Relaxed structures from a DFT study of S at the Σ3 (111)[1-10] symmetric tilt grain boundary (coherent twin) in fcc Cu

They can include metastable forms and reference structures, such as a clean host or a free molecule. Learned potentials proposed many of the starting structures, and made any amorphous part.

A bicrystal and its third vector (Cu143S), relaxed in r2SCAN:
144
Lattice="7.5851 -4.3793 0 7.5851 4.3793 0 0 0 24.7862" pbc="T T T"
Cu 5.041 -2.181 0.001
Cu 7.568 -2.18 -0.002
Cu 10.098 -2.182 -0.002
Cu 1.25 0.009 -0.002
Cu 3.777 0.009 -0.002
Cu 6.305 0.009 0.001
Cu 8.834 0.008 0.001
Cu 11.363 0.008 0.001
Cu 13.892 0.009 0.001
Cu 5.044 2.199 -0.002
Cu 7.571 2.199 0.001
Cu 10.098 2.197 -0.002
Cu 6.305 -2.909 2.067
Cu 8.833 -2.91 2.063
Cu 2.513 -0.723 2.063
Cu 5.04 -0.72 2.066
Cu 7.569 -0.722 2.066
Cu 10.099 -0.723 2.066
Cu 12.629 -0.722 2.067
Cu 3.779 1.469 2.063
Cu 6.307 1.47 2.067
Cu 8.835 1.467 2.066
Cu 11.362 1.467 2.066
Cu 7.572 3.659 2.066
Cu 7.571 -3.641 4.127
Cu 3.778 -1.452 4.127
Cu 6.306 -1.451 4.129
Cu 8.834 -1.452 4.127
Cu 11.364 -1.452 4.127
Cu 2.514 0.738 4.117
Cu 5.042 0.739 4.127
Cu 7.571 0.738 4.123
Cu 10.099 0.737 4.129
Cu 12.627 0.738 4.123
Cu 6.307 2.928 4.129
Cu 8.835 2.928 4.127
Cu 5.045 -2.185 6.188
Cu 7.569 -2.18 6.187
Cu 10.099 -2.181 6.186
Cu 1.25 0.008 6.186
Cu 3.779 0.008 6.186
Cu 6.311 0.008 6.188
Cu 8.834 0.011 6.188
Cu 11.365 0.011 6.188
Cu 13.888 0.008 6.188
Cu 5.045 2.199 6.187
Cu 7.569 2.195 6.188
Cu 10.099 2.195 6.187
Cu 8.823 -2.904 8.231
Cu 2.515 -0.737 8.231
Cu 5.056 -0.729 8.242
Cu 10.1 -0.707 8.242
Cu 3.791 1.475 8.231
Cu 7.559 3.65 8.242
Cu 6.31 -2.916 8.255
Cu 7.577 -0.722 8.255
Cu 12.623 -0.722 8.255
Cu 6.305 1.463 8.255
Cu 8.833 1.472 8.255
Cu 11.366 1.472 8.255
Cu 7.542 -3.641 10.326
Cu 3.793 -1.478 10.326
Cu 6.306 -1.451 10.327
Cu 8.82 -1.427 10.326
Cu 11.38 -1.427 10.326
Cu 5.073 0.738 10.326
Cu 7.572 0.738 10.328
Cu 10.1 0.736 10.327
Cu 12.628 0.738 10.328
Cu 6.309 2.928 10.327
Cu 8.822 2.901 10.326
S 2.515 0.737 10.39
Cu 5.039 -2.183 12.406
Cu 7.555 -2.172 12.419
Cu 10.1 -2.165 12.432
Cu 1.236 -0.001 12.432
Cu 3.794 -0.001 12.432
Cu 6.306 0.012 12.406
Cu 8.833 0.004 12.406
Cu 11.367 0.004 12.406
Cu 13.894 0.012 12.406
Cu 5.061 2.207 12.419
Cu 7.576 2.197 12.406
Cu 10.1 2.178 12.419
Cu 7.572 -3.638 14.476
Cu 3.776 -1.454 14.476
Cu 8.833 -1.454 14.476
Cu 11.367 -1.454 14.476
Cu 6.302 -1.449 14.483
Cu 2.515 0.737 14.477
Cu 5.043 0.741 14.476
Cu 7.572 0.737 14.475
Cu 10.1 0.731 14.483
Cu 12.628 0.737 14.475
Cu 6.313 2.93 14.483
Cu 8.839 2.925 14.476
Cu 6.309 -2.913 16.537
Cu 8.836 -2.912 16.541
Cu 2.515 -0.721 16.541
Cu 5.041 -0.721 16.538
Cu 7.574 -0.722 16.537
Cu 10.1 -0.724 16.538
Cu 12.626 -0.722 16.537
Cu 3.778 1.467 16.541
Cu 6.306 1.466 16.537
Cu 8.835 1.47 16.537
Cu 11.365 1.47 16.537
Cu 7.573 3.658 16.538
Cu 5.044 -2.181 18.597
Cu 7.571 -2.181 18.599
Cu 10.099 -2.181 18.603
Cu 1.25 0.008 18.603
Cu 3.779 0.008 18.603
Cu 6.307 0.007 18.597
Cu 8.836 0.009 18.597
Cu 11.363 0.009 18.597
Cu 13.892 0.007 18.597
Cu 5.043 2.198 18.599
Cu 7.57 2.198 18.597
Cu 10.099 2.198 18.599
Cu 7.569 -3.641 20.661
Cu 3.779 -1.453 20.661
Cu 6.306 -1.451 20.66
Cu 8.834 -1.45 20.661
Cu 11.364 -1.45 20.661
Cu 2.514 0.738 20.663
Cu 5.044 0.738 20.661
Cu 7.571 0.738 20.657
Cu 10.099 0.738 20.66
Cu 12.627 0.738 20.657
Cu 6.307 2.928 20.659
Cu 8.834 2.926 20.661
Cu 6.304 -2.909 22.72
Cu 8.833 -2.91 22.72
Cu 2.514 -0.723 22.72
Cu 5.042 -0.721 22.722
Cu 7.568 -0.721 22.72
Cu 10.099 -0.721 22.722
Cu 12.629 -0.721 22.72
Cu 3.779 1.469 22.72
Cu 6.308 1.47 22.72
Cu 8.835 1.466 22.72
Cu 11.362 1.466 22.72
Cu 7.57 3.658 22.721

A bicrystal and its third vector (Cu71S), relaxed in r2SCAN:
72
Lattice="5.0567 4.3793 0.0019 -2.5284 4.3793 0.0007 0.0039 0.0063 24.845" pbc="T T T"
Cu -1.275 4.389 -0.001
Cu 1.259 1.471 2.063
Cu -0.007 3.656 2.062
Cu 2.521 3.656 2.063
Cu 1.258 5.848 2.064
Cu 3.787 5.846 2.064
Cu 2.522 8.039 2.065
Cu 0.003 0.74 4.123
Cu -1.266 2.926 4.126
Cu 1.263 2.927 4.13
Cu -0.001 5.115 4.124
Cu 2.526 5.114 4.123
Cu 1.263 7.306 4.127
Cu 0.003 2.193 6.19
Cu -1.26 4.384 6.197
Cu 1.268 4.385 6.19
Cu 3.799 4.388 6.183
Cu 0.006 6.574 6.19
Cu 2.534 6.571 6.188
Cu 1.259 1.472 8.245
Cu 0.008 3.638 8.242
Cu 2.544 3.662 8.242
Cu 1.285 5.85 8.236
Cu 3.801 5.846 8.27
Cu 2.523 8.026 8.254
Cu 1.269 2.927 10.348
Cu 2.555 5.112 10.345
Cu 1.283 7.327 10.342
Cu -0.012 0.739 10.352
Cu -1.272 2.9 10.355
S -0.001 5.11 10.405
Cu 3.795 4.384 12.435
Cu -0.008 2.186 12.469
Cu 2.53 2.213 12.464
Cu -1.278 4.377 12.477
Cu 1.28 4.378 12.465
Cu 2.542 6.582 12.453
Cu 0.001 0.731 14.524
Cu -1.259 2.929 14.528
Cu 1.264 2.923 14.518
Cu 0.005 5.116 14.519
Cu 2.532 5.119 14.517
Cu 1.269 7.302 14.517
Cu 1.267 1.471 16.586
Cu 0.005 3.66 16.585
Cu 2.529 3.659 16.579
Cu 1.264 5.847 16.585
Cu 3.794 5.849 16.58
Cu 2.528 8.036 16.587
Cu -0.002 2.202 18.648
Cu 2.527 2.204 18.649
Cu -1.265 4.392 18.647
Cu 1.265 4.39 18.649
Cu 3.791 4.392 18.646
Cu 2.527 6.58 18.647
Cu -0.002 0.746 20.709
Cu -1.268 2.935 20.71
Cu 1.261 2.935 20.711
Cu -0.002 5.125 20.711
Cu 2.526 5.124 20.711
Cu 1.263 7.315 20.71
Cu 1.261 1.479 22.773
Cu -0.003 3.67 22.774
Cu 2.526 3.667 22.772
Cu 1.262 5.86 22.772
Cu 3.788 5.858 22.773
Cu 2.527 8.049 22.775
Cu -0.008 2.204 24.839
Cu 2.522 2.203 24.841
Cu 1.259 4.395 24.84
Cu 3.786 4.394 24.84
Cu 2.522 6.585 24.843

A bicrystal and its third vector (Cu35S), relaxed in r2SCAN:
36
Lattice="3.7926 2.1896 0 -3.7926 2.1896 0.0001 -0.0006 0.0006 24.9154" pbc="T T T"
Cu -1.272 1.465 2.057
Cu 1.256 1.466 2.057
Cu -0.007 3.656 2.057
Cu -0.008 0.736 4.118
Cu -1.272 2.925 4.12
Cu 1.256 2.926 4.118
Cu -2.535 2.197 6.182
Cu -0.01 2.197 6.182
Cu 2.52 2.194 6.182
Cu -1.273 1.457 8.232
Cu 1.247 1.472 8.235
Cu -0.001 3.661 8.233
Cu -0.015 0.74 10.379
S -1.282 2.931 10.419
Cu 1.25 2.93 10.379
Cu -2.546 2.193 12.535
Cu -0.003 2.193 12.537
Cu 2.518 2.206 12.535
Cu -0.01 0.737 14.583
Cu -1.274 2.927 14.598
Cu 1.254 2.927 14.583
Cu -1.274 1.465 16.651
Cu 1.252 1.469 16.651
Cu -0.008 3.658 16.651
Cu -2.538 2.197 18.713
Cu -0.01 2.197 18.713
Cu 2.519 2.197 18.713
Cu -0.009 0.737 20.776
Cu -1.274 2.927 20.777
Cu 1.255 2.927 20.776
Cu -1.273 1.467 22.837
Cu 1.255 1.467 22.837
Cu -0.009 3.657 22.837
Cu -2.538 2.195 24.904
Cu -0.007 2.195 24.904
Cu 2.52 2.198 24.904
